Relaxed structures from a DFT study of S substituting for Al at the coincidence interface of RuAl(110) with Si-terminated 3C-SiC(111)

They can include metastable forms and reference structures, such as a clean host or a free molecule. Learned potentials proposed many of the starting structures, and made any amorphous part.

A periodic cell (Al77C80Ru78SSi80), relaxed in r2SCAN with the first 66 atoms held:
316
Lattice="-8.9482 8.4365 0 -5.9655 -12.6547 0 -0.5415 -0.1772 22.9711" pbc="T T T"
Si -8.289 -10.577 20.204
Si -5.266 -9.76 20.234
Si -10.53 -8.459 20.198
Si -4.512 -6.818 20.2
Si -12.781 -6.377 20.186
Si -9.772 -5.571 20.23
Si -6.78 -4.674 20.187
Si -14.988 -4.277 20.176
Si -3.815 -3.89 20.176
Si -11.979 -3.455 20.225
Si -9.026 -2.583 20.207
Si -6.049 -1.75 20.206
Si -3.044 -0.958 20.249
Si -11.249 -0.465 20.199
Si -8.294 0.38 20.213
Si -5.274 1.254 20.211
Si -10.504 2.497 20.154
Si -7.533 3.328 20.23
Si -9.776 5.386 20.202
Si -7.515 -7.658 20.253
C -7.003 -9.369 20.807
C -9.242 -7.257 20.842
C -3.278 -5.556 20.793
C -11.516 -5.171 20.834
C -8.513 -4.281 20.769
C -5.529 -3.414 20.829
C -2.553 -2.675 20.818
C -10.742 -2.168 20.755
C -12.961 -0.067 20.777
C -10.011 0.809 20.804
C -7.011 1.589 20.839
C -9.258 3.713 20.79
C -6.299 4.602 20.774
C -8.579 6.693 20.828
C -6.235 -6.356 20.936
C -13.73 -3.068 20.883
C -7.768 -1.312 20.882
C -4.812 -0.457 20.858
C -1.851 0.372 20.894
C -4.04 2.533 20.858
Ru -6.372 -0.106 22.499
Ru -6.388 -4.475 22.636
Ru -15.377 -4.432 22.608
Ru -3.488 -0.151 22.619
Ru -9.481 -8.559 22.699
Ru -6.478 -8.618 22.744
Ru -3.326 -4.41 22.695
Ru -9.369 -4.341 22.678
Ru -9.439 -0.077 22.74
Al -11.008 1.851 22.734
Al -10.937 -6.439 22.801
Ru -12.351 -4.352 22.76
Al -4.968 -2.362 22.795
Al -2.024 -2.256 22.817
Al -10.909 -2.214 22.808
Al -7.884 -2.237 22.832
Al -7.847 1.945 22.787
Ru -6.439 4.141 22.818
Al -7.944 6.161 22.79
Al -7.885 -10.7 22.891
Al -7.975 -6.51 22.857
Al -4.991 -6.472 22.894
Al -13.923 -2.303 22.874
Ru -12.575 -0.149 22.872
Al -4.851 2.02 22.853
Ru -9.382 3.953 22.886
Al -7.367 -4.179 1.831
Al -4.387 -4.199 1.837
Ru -5.878 -2.08 1.833
Al -4.417 0.025 1.848
Ru -8.9 2.187 1.816
Ru -8.88 6.327 1.833
Ru -5.901 -10.541 1.91
Al -10.315 -8.405 1.906
Al -7.412 -8.404 1.865
Ru -11.855 -6.3 1.898
Ru -8.893 -6.266 1.892
Ru -5.916 -6.297 1.931
Al -13.353 -4.198 1.9
Al -10.399 -4.166 1.912
Ru -11.868 -2.055 1.892
Ru -8.869 -2.081 1.858
Ru -2.931 -2.058 1.86
Al -10.333 0.025 1.9
Al -7.372 0.033 1.857
Al -1.394 0.006 1.888
Ru -11.866 2.111 1.904
Ru -5.875 2.134 1.85
Ru -2.891 2.103 1.904
Al -4.475 -8.414 1.984
Al -10.452 4.261 1.954
Al -7.348 4.255 1.989
Al -7.364 -10.533 4.034
Ru -8.858 -8.416 3.992
Ru -5.918 -8.414 4.024
Al -10.364 -6.296 4.012
Al -7.39 -6.291 4.019
Al -4.406 -6.3 4.042
Ru -14.834 -4.202 3.993
Ru -11.869 -4.188 4.002
Ru -8.869 -4.177 3.972
Ru -5.885 -4.179 3.962
Ru -2.94 -4.185 4.005
Al -13.353 -2.075 4.035
Al -10.371 -2.069 4.005
Al -7.386 -2.067 3.974
Al -4.396 -2.07 3.996
Al -1.412 -2.083 3.985
Ru -11.86 0.041 4.014
Ru -8.878 0.05 3.965
Ru -5.89 0.033 3.951
Ru -2.903 0.021 3.985
Al -10.372 2.149 4.008
Al -7.408 2.148 3.967
Al -4.397 2.134 4.001
Ru -8.896 4.249 4.001
Ru -5.873 4.246 3.994
Al -7.396 6.347 3.996
Al -7.401 0.045 6.044
Al -10.36 -8.405 6.075
Al -7.369 -8.416 6.114
Al -4.411 -8.393 6.116
Ru -11.869 -6.287 6.105
Ru -8.854 -6.292 6.11
Al -13.361 -4.184 6.108
Al -10.355 -4.178 6.065
Al -7.379 -4.174 6.061
Al -4.401 -4.185 6.109
Ru -11.86 -2.061 6.148
Ru -8.88 -2.063 6.107
Ru -5.903 -2.068 6.081
Ru -2.871 -2.072 6.122
Al -10.376 0.047 6.089
Al -4.393 0.021 6.067
Al -1.402 0.023 6.108
Ru -5.919 2.14 6.066
Ru -2.894 2.108 6.111
Ru -8.893 2.168 6.125
Al -10.382 4.254 6.12
Al -7.383 4.252 6.071
Ru -8.874 6.347 6.143
Ru -5.879 -10.52 6.168
Ru -5.899 -6.287 6.162
Ru -11.859 2.161 6.155
Al -4.378 -2.171 8.085
Al -4.432 2.214 8.064
Al -7.379 -10.552 8.226
Ru -8.858 -8.415 8.171
Al -10.334 -6.296 8.159
Ru -14.852 -4.234 8.241
Ru -11.83 -4.184 8.176
Ru -8.863 -4.176 8.152
Ru -5.922 -4.196 8.218
Al -10.375 -2.033 8.235
Al -7.369 -2.05 8.177
Ru -11.872 0.105 8.24
Ru -8.877 0.074 8.167
Ru -5.854 0.053 8.167
Al -7.382 2.162 8.214
Ru -8.847 4.278 8.233
Ru -5.91 4.279 8.176
Ru -5.887 -8.37 8.259
Al -7.4 -6.302 8.293
Al -4.421 -6.272 8.308
Ru -2.89 -4.179 8.292
Al -13.313 -2.062 8.288
Al -1.402 -2.101 8.327
Ru -2.977 -0.07 8.336
Al -10.353 2.169 8.31
Al -7.373 6.388 8.289
S -4.52 0.153 10.031
Al -10.359 -8.49 10.137
Al -7.435 -8.503 10.204
Al -4.533 -4.166 10.182
Al -13.225 -4.116 10.191
Al -10.29 -4.08 10.197
Al -7.449 -4.104 10.21
Ru -5.739 -1.871 10.234
Al -7.404 0.044 10.167
Al -10.395 0.113 10.222
Al -10.211 4.2 10.234
Al -7.338 4.294 10.216
Al -4.41 -8.422 10.286
Ru -8.839 -2.031 10.299
Al -1.392 -0.003 10.276
Ru -5.773 2.036 10.318
Ru -2.933 2.013 10.281
Ru -5.874 -10.534 10.361
Ru -11.759 -6.313 10.357
Ru -9.025 -6.288 10.374
Ru -11.785 -2.039 10.459
Ru -8.753 2.109 10.536
Ru -11.956 2.248 10.651
Ru -6.066 -6.262 10.813
Ru -8.766 6.531 10.799
Ru -2.813 -2.418 10.929
Si -10.406 2.399 12.538
Si -8.332 -10.54 12.581
Si -5.373 -9.775 12.582
Si -7.61 -7.583 12.65
Si -4.515 -6.835 12.609
Si -12.743 -6.39 12.557
Si -9.756 -5.521 12.582
Si -15.007 -4.199 12.634
Si -12.002 -3.301 12.618
Si -9.041 -2.553 12.62
Si -6.069 -1.692 12.569
Si -11.322 -0.593 12.633
Si -7.628 3.247 12.623
Si -10.585 -8.49 12.681
Si -6.794 -4.654 12.693
Si -3.853 -3.806 12.672
Si -3.115 -0.797 12.693
Si -8.339 0.467 12.659
Si -5.397 1.337 12.655
Si -9.825 5.425 12.671
C -6.293 -6.371 13.208
C -3.284 -5.528 13.15
C -11.518 -5.068 13.195
C -2.597 -2.531 13.241
C -4.845 -0.39 13.244
C -8.535 6.712 13.179
C -7.089 -9.286 13.273
C -9.328 -7.214 13.305
C -8.53 -4.252 13.291
C -5.563 -3.391 13.297
C -13.755 -2.991 13.309
C -7.787 -1.267 13.258
C -13.048 -0.084 13.271
C -1.832 0.42 13.278
C -10.082 0.731 13.306
C -4.085 2.507 13.343
C -9.331 3.755 13.306
C -6.363 4.572 13.26
C -10.732 -2.179 13.404
C -7.089 1.649 13.403
Si -3.302 -5.55 15.114
Si -11.525 -5.098 15.124
Si -8.545 6.699 15.135
Si -7.07 -9.306 15.164
Si -9.3 -7.215 15.188
Si -6.292 -6.38 15.159
Si -8.54 -4.255 15.173
Si -5.566 -3.404 15.172
Si -13.766 -2.992 15.177
Si -2.601 -2.555 15.166
Si -10.764 -2.163 15.229
Si -7.796 -1.288 15.162
Si -4.832 -0.426 15.155
Si -13.029 -0.065 15.159
Si -1.836 0.402 15.172
Si -10.049 0.769 15.177
Si -7.065 1.653 15.232
Si -4.073 2.502 15.207
Si -9.31 3.748 15.174
Si -6.328 4.587 15.157
C -5.041 -5.116 15.741
C -6.554 -11.001 15.794
C -8.786 -8.894 15.83
C -5.805 -8.064 15.792
C -11.043 -6.79 15.774
C -8.027 -5.957 15.782
C -13.27 -4.699 15.762
C -10.273 -3.867 15.82
C -7.29 -2.99 15.795
C -4.32 -2.131 15.779
C -12.515 -1.744 15.813
C -1.334 -1.311 15.763
C -9.517 -0.897 15.827
C -6.548 -0.041 15.826
C -3.565 0.8 15.813
C -11.784 1.208 15.771
C -8.814 2.058 15.809
C -5.81 2.917 15.825
C -11.049 4.178 15.757
C -8.059 5.013 15.778
Si -6.549 -11.002 17.683
Si -8.781 -8.891 17.712
Si -5.794 -8.07 17.697
Si -11.034 -6.795 17.674
Si -8.027 -5.961 17.689
Si -5.045 -5.121 17.654
Si -13.262 -4.694 17.666
Si -10.272 -3.858 17.706
Si -7.289 -2.995 17.683
Si -4.314 -2.15 17.682
Si -12.506 -1.741 17.695
Si -1.332 -1.322 17.68
Si -9.52 -0.89 17.695
Si -6.544 -0.038 17.706
Si -3.563 0.8 17.702
Si -11.771 1.205 17.667
Si -8.79 2.055 17.688
Si -5.8 2.921 17.697
Si -11.037 4.167 17.662
Si -8.048 5.003 17.679
C -8.279 -10.597 18.322
C -5.287 -9.771 18.321
C -10.518 -8.473 18.304
C -7.512 -7.636 18.34
C -4.551 -6.801 18.301
C -12.777 -6.381 18.293
C -9.769 -5.554 18.32
C -6.772 -4.698 18.288
C -15.007 -4.267 18.291
C -3.818 -3.848 18.276
C -12.017 -3.445 18.313
C -9.009 -2.585 18.314
C -6.039 -1.733 18.321
C -3.066 -0.9 18.334
C -11.254 -0.475 18.292
C -8.277 0.368 18.322
C -5.287 1.229 18.326
C -10.528 2.473 18.274
C -7.536 3.308 18.314
C -9.782 5.421 18.291

A periodic cell (Al77C80Ru78SSi80), relaxed in r2SCAN with the first 66 atoms held:
316
Lattice="-8.9482 8.4365 0 -5.9655 -12.6547 0 -0.5415 -0.1772 22.9711" pbc="T T T"
Si -8.289 -10.577 20.204
Si -5.266 -9.76 20.234
Si -10.53 -8.459 20.198
Si -4.512 -6.818 20.2
Si -12.781 -6.377 20.186
Si -9.772 -5.571 20.23
Si -6.78 -4.674 20.187
Si -14.988 -4.277 20.176
Si -3.815 -3.89 20.176
Si -11.979 -3.455 20.225
Si -9.026 -2.583 20.207
Si -6.049 -1.75 20.206
Si -3.044 -0.958 20.249
Si -11.249 -0.465 20.199
Si -8.294 0.38 20.213
Si -5.274 1.254 20.211
Si -10.504 2.497 20.154
Si -7.533 3.328 20.23
Si -9.776 5.386 20.202
Si -7.515 -7.658 20.253
C -7.003 -9.369 20.807
C -9.242 -7.257 20.842
C -3.278 -5.556 20.793
C -11.516 -5.171 20.834
C -8.513 -4.281 20.769
C -5.529 -3.414 20.829
C -2.553 -2.675 20.818
C -10.742 -2.168 20.755
C -12.961 -0.067 20.777
C -10.011 0.809 20.804
C -7.011 1.589 20.839
C -9.258 3.713 20.79
C -6.299 4.602 20.774
C -8.579 6.693 20.828
C -6.235 -6.356 20.936
C -13.73 -3.068 20.883
C -7.768 -1.312 20.882
C -4.812 -0.457 20.858
C -1.851 0.372 20.894
C -4.04 2.533 20.858
Ru -6.372 -0.106 22.499
Ru -6.388 -4.475 22.636
Ru -15.377 -4.432 22.608
Ru -3.488 -0.151 22.619
Ru -9.481 -8.559 22.699
Ru -6.478 -8.618 22.744
Ru -3.326 -4.41 22.695
Ru -9.369 -4.341 22.678
Ru -9.439 -0.077 22.74
Al -11.008 1.851 22.734
Al -10.937 -6.439 22.801
Ru -12.351 -4.352 22.76
Al -4.968 -2.362 22.795
Al -2.024 -2.256 22.817
Al -10.909 -2.214 22.808
Al -7.884 -2.237 22.832
Al -7.847 1.945 22.787
Ru -6.439 4.141 22.818
Al -7.944 6.161 22.79
Al -7.885 -10.7 22.891
Al -7.975 -6.51 22.857
Al -4.991 -6.472 22.894
Al -13.923 -2.303 22.874
Ru -12.575 -0.149 22.872
Al -4.851 2.02 22.853
Ru -9.382 3.953 22.886
Al -7.366 -4.179 1.83
Al -4.388 -4.199 1.84
Ru -5.877 -2.08 1.835
Ru -8.899 2.187 1.822
Ru -8.884 6.327 1.837
Ru -5.903 -10.541 1.91
Al -10.319 -8.407 1.908
Al -7.413 -8.405 1.865
Ru -11.859 -6.298 1.895
Ru -8.896 -6.265 1.888
Ru -5.915 -6.298 1.929
Al -13.36 -4.198 1.897
Al -10.399 -4.165 1.911
Ru -11.871 -2.054 1.887
Ru -8.866 -2.079 1.857
Ru -2.931 -2.059 1.864
Al -10.33 0.026 1.907
Al -7.371 0.034 1.862
Al -4.419 0.024 1.853
Al -1.397 0.006 1.888
Ru -11.863 2.11 1.905
Ru -5.876 2.132 1.855
Ru -2.894 2.102 1.906
Al -4.473 -8.414 1.988
Al -10.451 4.26 1.958
Al -7.349 4.253 1.991
Al -7.367 -10.53 4.033
Ru -8.862 -8.415 3.991
Ru -5.919 -8.411 4.025
Al -10.377 -6.293 4.002
Al -7.395 -6.29 4.013
Al -4.397 -6.301 4.032
Ru -14.845 -4.203 3.993
Ru -11.88 -4.186 3.992
Ru -8.867 -4.176 3.968
Ru -5.886 -4.179 3.967
Ru -2.94 -4.188 4.011
Al -13.359 -2.072 4.035
Al -10.378 -2.068 3.986
Al -7.378 -2.069 3.979
Al -4.39 -2.074 4
Al -1.425 -2.085 4.006
Ru -11.855 0.043 4.021
Ru -8.872 0.047 3.977
Ru -5.89 0.027 3.965
Ru -2.906 0.021 3.99
Al -10.36 2.146 4.019
Al -7.406 2.144 3.981
Al -4.402 2.133 4.005
Ru -8.895 4.249 4.007
Ru -5.878 4.244 4.001
Al -7.402 6.347 3.999
Al -10.37 -4.175 6.041
Al -10.365 -8.404 6.083
Al -7.379 -8.406 6.111
Al -4.411 -8.391 6.121
Ru -11.881 -6.284 6.109
Ru -8.884 -6.282 6.086
Ru -5.883 -6.277 6.133
Al -13.375 -4.177 6.095
Al -7.381 -4.18 6.071
Al -4.408 -4.189 6.129
Ru -11.859 -2.051 6.138
Ru -8.898 -2.067 6.076
Ru -5.874 -2.095 6.098
Al -7.383 0.037 6.076
Al -4.394 0.023 6.076
Al -1.418 0.022 6.114
Al -10.361 0.054 6.112
Ru -5.914 2.141 6.085
Ru -2.897 2.124 6.11
Al -10.371 4.251 6.121
Al -7.388 4.253 6.084
Ru -8.883 6.351 6.149
Ru -5.891 -10.516 6.167
Ru -2.897 -2.087 6.163
Ru -11.852 2.161 6.157
Ru -8.876 2.159 6.154
Al -7.401 -6.375 8.141
Ru -11.841 -4.164 8.143
Al -7.386 -1.997 8.06
Al -4.425 2.146 8.092
Al -7.402 -10.534 8.248
Ru -8.879 -8.404 8.185
Al -10.346 -6.275 8.161
Ru -14.851 -4.214 8.24
Ru -8.86 -4.159 8.176
Al -4.41 -2.131 8.244
Al -10.377 -2.021 8.231
Ru -5.854 0.024 8.171
Ru -8.863 0.063 8.218
Ru -8.851 4.28 8.248
Ru -5.903 4.284 8.182
Ru -5.89 -8.383 8.258
Al -4.419 -6.289 8.287
Ru -6.006 -4.266 8.345
Ru -2.902 -4.18 8.27
Al -1.409 -2.083 8.344
Al -13.318 -2.049 8.276
Ru -2.926 -0.022 8.25
Ru -11.864 0.106 8.252
Al -10.342 2.163 8.322
Al -7.346 2.153 8.258
Al -7.38 6.392 8.293
S -7.561 -4.11 10.078
Al -7.442 -8.487 10.206
Al -10.352 -8.306 10.154
Al -4.42 -4.225 10.18
Al -13.257 -4.093 10.17
Al -10.413 -4.072 10.179
Al -7.269 0.041 10.206
Al -10.357 0.079 10.236
Al -10.243 4.211 10.23
Al -7.325 4.279 10.22
Al -4.425 -8.423 10.286
Ru -8.883 -6.095 10.311
Ru -6.01 -2.159 10.258
Ru -8.791 -2.138 10.278
Al -4.452 -0.157 10.286
Al -1.477 0.063 10.258
Ru -5.66 2.124 10.339
Ru -3.024 2.113 10.342
Ru -5.877 -10.529 10.364
Ru -11.785 -6.258 10.378
Ru -11.799 -2.024 10.456
Ru -8.739 2.09 10.542
Ru -11.916 2.206 10.637
Ru -6.001 -6.34 10.779
Ru -8.798 6.54 10.779
Ru -2.884 -2.293 10.856
Si -9.752 -5.552 12.54
Si -10.4 2.402 12.532
Si -8.305 -10.541 12.604
Si -5.369 -9.773 12.586
Si -7.606 -7.596 12.64
Si -4.515 -6.833 12.598
Si -12.745 -6.41 12.563
Si -15.009 -4.2 12.622
Si -12.001 -3.299 12.607
Si -9.062 -2.52 12.632
Si -6.075 -1.651 12.572
Si -11.328 -0.582 12.633
Si -5.356 1.322 12.634
Si -7.623 3.237 12.62
Si -10.587 -8.531 12.68
Si -6.783 -4.643 12.682
Si -3.85 -3.785 12.655
Si -3.122 -0.78 12.709
Si -8.334 0.486 12.655
Si -9.811 5.429 12.667
C -3.288 -5.515 13.134
C -6.301 -6.36 13.191
C -11.51 -5.076 13.167
C -8.524 -4.245 13.231
C -2.589 -2.525 13.219
C -8.529 6.712 13.176
C -7.075 -9.284 13.29
C -9.331 -7.233 13.287
C -5.564 -3.372 13.272
C -13.752 -2.994 13.303
C -7.798 -1.249 13.269
C -4.846 -0.397 13.29
C -13.047 -0.076 13.274
C -1.824 0.418 13.289
C -10.081 0.737 13.308
C -9.326 3.755 13.303
C -6.361 4.557 13.265
C -10.742 -2.171 13.406
C -7.061 1.645 13.393
C -4.066 2.491 13.367
Si -3.302 -5.545 15.104
Si -11.52 -5.104 15.111
Si -8.539 -4.254 15.141
Si -8.542 6.699 15.135
Si -7.064 -9.304 15.173
Si -9.302 -7.223 15.174
Si -6.295 -6.375 15.15
Si -5.567 -3.4 15.163
Si -13.762 -2.992 15.173
Si -2.599 -2.554 15.164
Si -10.766 -2.159 15.23
Si -7.8 -1.281 15.166
Si -4.831 -0.425 15.178
Si -13.027 -0.061 15.159
Si -1.831 0.403 15.179
Si -10.047 0.772 15.177
Si -7.055 1.652 15.225
Si -4.064 2.496 15.221
Si -9.307 3.748 15.171
Si -6.327 4.581 15.158
C -5.042 -5.112 15.73
C -6.549 -11 15.798
C -8.781 -8.894 15.834
C -5.803 -8.057 15.791
C -11.041 -6.793 15.768
C -8.031 -5.954 15.764
C -13.264 -4.7 15.755
C -10.269 -3.868 15.802
C -7.293 -2.991 15.781
C -4.318 -2.135 15.78
C -12.516 -1.741 15.813
C -1.331 -1.312 15.762
C -9.52 -0.894 15.83
C -6.549 -0.04 15.835
C -3.559 0.796 15.828
C -11.783 1.214 15.768
C -8.807 2.058 15.803
C -5.805 2.914 15.83
C -11.048 4.18 15.752
C -8.057 5.012 15.777
Si -5.045 -5.12 17.649
Si -6.546 -11.001 17.685
Si -8.779 -8.889 17.713
Si -5.793 -8.066 17.697
Si -11.032 -6.796 17.671
Si -8.028 -5.96 17.68
Si -13.259 -4.694 17.663
Si -10.27 -3.86 17.697
Si -7.29 -2.996 17.676
Si -4.313 -2.153 17.683
Si -12.506 -1.739 17.695
Si -1.33 -1.324 17.681
Si -9.522 -0.888 17.696
Si -6.545 -0.037 17.711
Si -3.559 0.799 17.71
Si -11.77 1.208 17.665
Si -8.787 2.055 17.684
Si -5.798 2.92 17.7
Si -11.036 4.167 17.66
Si -8.047 5.003 17.678
C -8.276 -10.596 18.324
C -5.287 -9.769 18.321
C -10.517 -8.473 18.304
C -7.512 -7.632 18.338
C -4.551 -6.799 18.299
C -12.776 -6.381 18.291
C -9.769 -5.554 18.316
C -6.773 -4.698 18.283
C -15.004 -4.268 18.289
C -3.817 -3.85 18.275
C -12.015 -3.445 18.308
C -9.01 -2.586 18.31
C -6.04 -1.736 18.318
C -3.064 -0.903 18.336
C -11.256 -0.473 18.291
C -8.278 0.368 18.324
C -5.286 1.228 18.329
C -10.526 2.474 18.272
C -7.535 3.308 18.314
C -9.781 5.42 18.29
